Relaxed point defects in Mg2CuAlTe4 (I-4)

Each is one defect in a periodic cell, named by the atoms that it adds and removes. Nearby atoms may have rearranged, and its site needn't be the most stable one. Unless it was free, the lattice is the bulk crystal's, which may come from another functional.

One interstitial H atom (Al6Cu6HMg12Te24, charge +1), relaxed in r2SCAN+rVV10:
49
Lattice="3.1259 -9.3777 -6.1567 3.1259 9.3777 -6.1567 9.3777 -3.1259 6.1567" pbc="T T T"
Mg 6.257 -3.128 -9.259
Al 9.458 -0.12 -9.115
Mg 6.148 3.266 -9.131
Te 4.635 -4.798 -7.699
Te 4.704 1.404 -7.666
Te 7.792 -1.459 -7.624
Cu 6.501 -5.948 -6.445
Cu 6.255 0.006 -6.153
Cu 12.499 -0.007 -6.15
Mg 9.401 -3.155 -6.126
Mg 9.376 3.126 -6.126
Cu 6.242 6.239 -6.147
H 5.78 -7.11 -5.413
Te 4.844 -1.544 -4.651
Te 7.677 -4.702 -4.581
Te 13.906 -4.705 -4.637
Te 11.093 -1.548 -4.642
Te 7.663 1.543 -4.642
Te 4.838 4.689 -4.645
Te 4.626 -8.004 -4.426
Mg 9.415 -6.282 -3.059
Al 6.238 -3.091 -3.065
Al 12.498 -3.118 -3.084
Mg 3.102 -0.009 -3.116
Mg 9.384 0.006 -3.074
Al 6.271 3.132 -3.096
Al 12.488 3.132 -3.086
Mg 9.371 6.24 -3.088
Te 10.908 -10.773 -1.534
Te 7.83 -7.957 -1.489
Te 4.704 -4.517 -1.485
Te 10.922 -4.522 -1.521
Te 1.595 -1.732 -1.53
Te 7.826 -1.701 -1.512
Te 4.696 1.674 -1.55
Te 10.935 1.719 -1.515
Te 7.826 4.534 -1.514
Mg 12.405 6.16 -0.131
Mg 12.479 -6.21 0.014
Cu 9.37 -3.123 -0.01
Mg 6.271 -0.001 0.018
Mg 12.499 0 -0.007
Cu 9.386 3.13 -0.012
Te 10.769 -7.805 1.492
Te 7.969 -4.665 1.51
Te 4.532 -1.579 1.501
Te 10.785 -1.578 1.493
Te 7.978 1.581 1.5
Al 9.368 -0.022 3.042

One interstitial H atom (Al6Cu6HMg12Te24, charge -1), loosely relaxed in r2SCAN+rVV10:
49
Lattice="3.1259 -9.3777 -6.1567 3.1259 9.3777 -6.1567 9.3777 -3.1259 6.1567" pbc="T T T"
Al 9.298 0.036 -9.186
Mg 6.218 3.151 -9.199
Mg 6.156 -3.227 -9.133
Te 4.542 -5.039 -7.838
Te 7.744 -1.421 -7.639
Te 4.67 1.436 -7.63
Cu 6.218 -6.228 -6.282
Mg 3.215 -3.266 -6.233
Mg 9.401 -3.136 -6.191
Mg 3.164 -9.342 -6.084
Cu 6.215 0.001 -6.113
Mg 9.353 3.161 -6.108
Cu 6.194 6.244 -6.148
Cu 12.392 0.074 -6.019
Te 7.619 -4.676 -4.691
Te 4.846 -7.723 -4.605
Te 13.965 -4.668 -4.599
Te 4.789 -1.573 -4.639
Te 11.031 -1.558 -4.572
Te 7.646 1.564 -4.619
Te 4.817 4.702 -4.597
Mg 9.304 -6.221 -3.093
Al 6.251 -3.103 -3.086
Al 12.505 -3.129 -3.058
Mg 9.344 0.031 -3.024
Mg 3.166 0.059 -3.033
Al 6.272 3.156 -3.023
Te 7.913 4.704 -1.661
Te 7.784 -7.938 -1.478
Te 10.984 -4.627 -1.537
Te 4.669 -4.507 -1.493
Te 7.854 -1.754 -1.495
Te 1.566 -1.658 -1.495
Te 10.922 1.764 -1.492
Te 4.793 1.668 -1.435
Te 10.857 -10.767 -1.268
Cu 9.475 -3.207 -0.06
Cu 9.395 3.322 -0.078
Mg 12.463 0.029 0.047
Mg 6.413 -0.098 0.233
Te 7.994 -4.657 1.501
Te 10.802 -1.64 1.484
Te 4.398 -1.505 1.514
Te 7.967 1.793 1.463
Te 10.78 -7.779 1.556
H 7.665 -1.271 1.833
Al 8.824 -0.375 2.712
Mg 6.445 -2.789 2.901
Al 9.375 -6.2 3.102

One interstitial H atom (Al16Cu16HMg32Te64, atomic moments summing to 0.5 μB), relaxed in r2SCAN+rVV10:
129
Lattice="0 -12.5036 -12.3134 -12.5036 0 -12.3134 12.5036 0 -12.3134" pbc="T T T"
Te -1.605 -11.119 -32.23
Mg 3.121 -9.391 -30.772
Te -4.804 -10.958 -29.315
Te 1.398 -10.956 -29.265
Te -1.41 -7.796 -29.263
Mg -3.143 -12.495 -27.685
Mg 9.37 -12.502 -27.7
Al -0.005 -9.378 -27.699
Al 6.248 -9.383 -27.694
Mg 3.119 -6.253 -27.701
Te -7.74 -10.766 -26.25
Te -4.661 -7.952 -26.154
Te -1.578 -10.785 -26.13
Te 4.672 -10.793 -26.132
Te 1.567 -7.966 -26.134
Te -1.568 -4.52 -26.129
Mg -6.279 -12.475 -24.619
Cu -3.13 -9.37 -24.624
Cu 3.12 -9.378 -24.626
Cu 9.37 -9.379 -24.611
Mg -0.008 -6.252 -24.625
Mg 6.239 -6.248 -24.623
Cu 3.113 -3.119 -24.617
H -9.642 -10.313 -24.105
Te -4.539 -10.93 -23.115
Te 1.708 -10.931 -23.111
Te 7.96 -10.936 -23.104
Te -7.929 -7.785 -23.079
Te -1.721 -7.82 -23.108
Te 4.527 -7.822 -23.111
Te -4.556 -4.695 -23.108
Te 1.699 -4.676 -23.11
Te -1.771 -1.62 -23.082
Te -11.118 -11.157 -22.813
Al 3.12 -12.499 -21.543
Mg -6.26 -9.409 -21.536
Mg -0.005 -9.374 -21.547
Mg 6.246 -9.374 -21.544
Al -3.146 -6.262 -21.539
Al 3.116 -6.246 -21.547
Al 9.357 -6.232 -21.543
Mg -0.018 -3.14 -21.528
Al -3.148 -0.009 -21.526
Mg 12.393 -9.319 -21.414
Al 3.066 -0.082 -21.443
Te -7.83 -11.114 -19.969
Te -1.559 -11.089 -19.983
Te 4.692 -11.088 -19.978
Te -4.721 -7.675 -19.974
Te 1.545 -7.658 -19.98
Te -10.941 -7.646 -19.956
Te 7.791 -7.647 -19.982
Te -1.575 -4.854 -19.97
Te -7.812 -4.837 -19.963
Te 4.695 -4.827 -19.996
Te -4.725 -1.427 -19.973
Te 1.526 -1.5 -19.879
Cu -0.009 -12.498 -18.471
Mg -3.137 -9.381 -18.47
Mg 3.127 -9.364 -18.47
Mg 9.37 -9.348 -18.467
Cu -6.263 -6.26 -18.456
Cu -0.013 -6.259 -18.465
Cu 6.245 -6.225 -18.482
Cu 12.497 -6.237 -18.458
Mg -3.141 -3.13 -18.462
Cu 6.251 -0.006 -18.463
Mg 3.135 -3.177 -18.412
Cu -0.026 -0.023 -18.434
Te -4.847 -10.951 -16.953
Te 1.403 -10.938 -16.967
Te -1.431 -7.809 -16.954
Te 4.848 -7.788 -16.973
Te 7.661 -4.689 -16.956
Te -7.671 -7.816 -16.947
Te -11.095 -4.685 -16.949
Te -4.856 -4.698 -16.947
Te 1.388 -4.719 -16.933
Te -1.442 -1.567 -16.922
Te 4.841 -1.557 -16.947
Te -7.671 -1.546 -16.949
Al 6.324 -9.356 -15.465
Mg 3.119 -12.479 -15.404
Al -0.012 -9.383 -15.397
Mg -3.14 -6.252 -15.383
Mg 3.138 -6.243 -15.395
Mg 9.387 -6.227 -15.388
Al -6.264 -3.12 -15.38
Al -0.013 -3.135 -15.372
Al 6.252 -3.122 -15.381
Mg 3.118 -0.004 -15.386
Te 1.53 -7.909 -13.858
Te -1.583 -10.785 -13.818
Te -4.686 -7.968 -13.813
Te -7.841 -4.532 -13.818
Te -1.597 -4.537 -13.809
Te 4.676 -4.531 -13.819
Te -10.925 -1.693 -13.821
Te -4.706 -1.7 -13.808
Te 1.568 -1.719 -13.819
Te 7.823 -1.713 -13.817
Cu 3.394 -9.094 -12.605
Mg 6.256 -6.252 -12.327
Mg -0.021 -6.238 -12.287
Cu -3.145 -3.114 -12.309
Cu 3.124 -3.122 -12.304
Cu 9.347 -3.149 -12.31
Mg 12.411 -0.074 -12.321
Mg -0.003 0.001 -12.312
Mg 6.247 -0.001 -12.307
Te -1.736 -7.816 -10.784
Te -4.557 -4.666 -10.799
Te 1.709 -4.673 -10.796
Te -1.719 -1.569 -10.8
Te 4.532 -1.568 -10.794
Te -8.009 -1.54 -10.792
Al 3.118 -6.233 -9.224
Mg -6.273 -3.1 -9.247
Mg -0.004 -3.118 -9.229
Mg 6.238 -3.135 -9.233
Al -3.129 0 -9.233
Te -1.556 -4.834 -7.665
Te -4.704 -1.41 -7.669
Te 1.547 -1.404 -7.664
Mg -3.128 -3.119 -6.154
Mg 3.12 -3.115 -6.15
Cu 6.241 0 -6.157
Te -1.415 -1.547 -4.64
Al 0.004 -3.11 -3.071
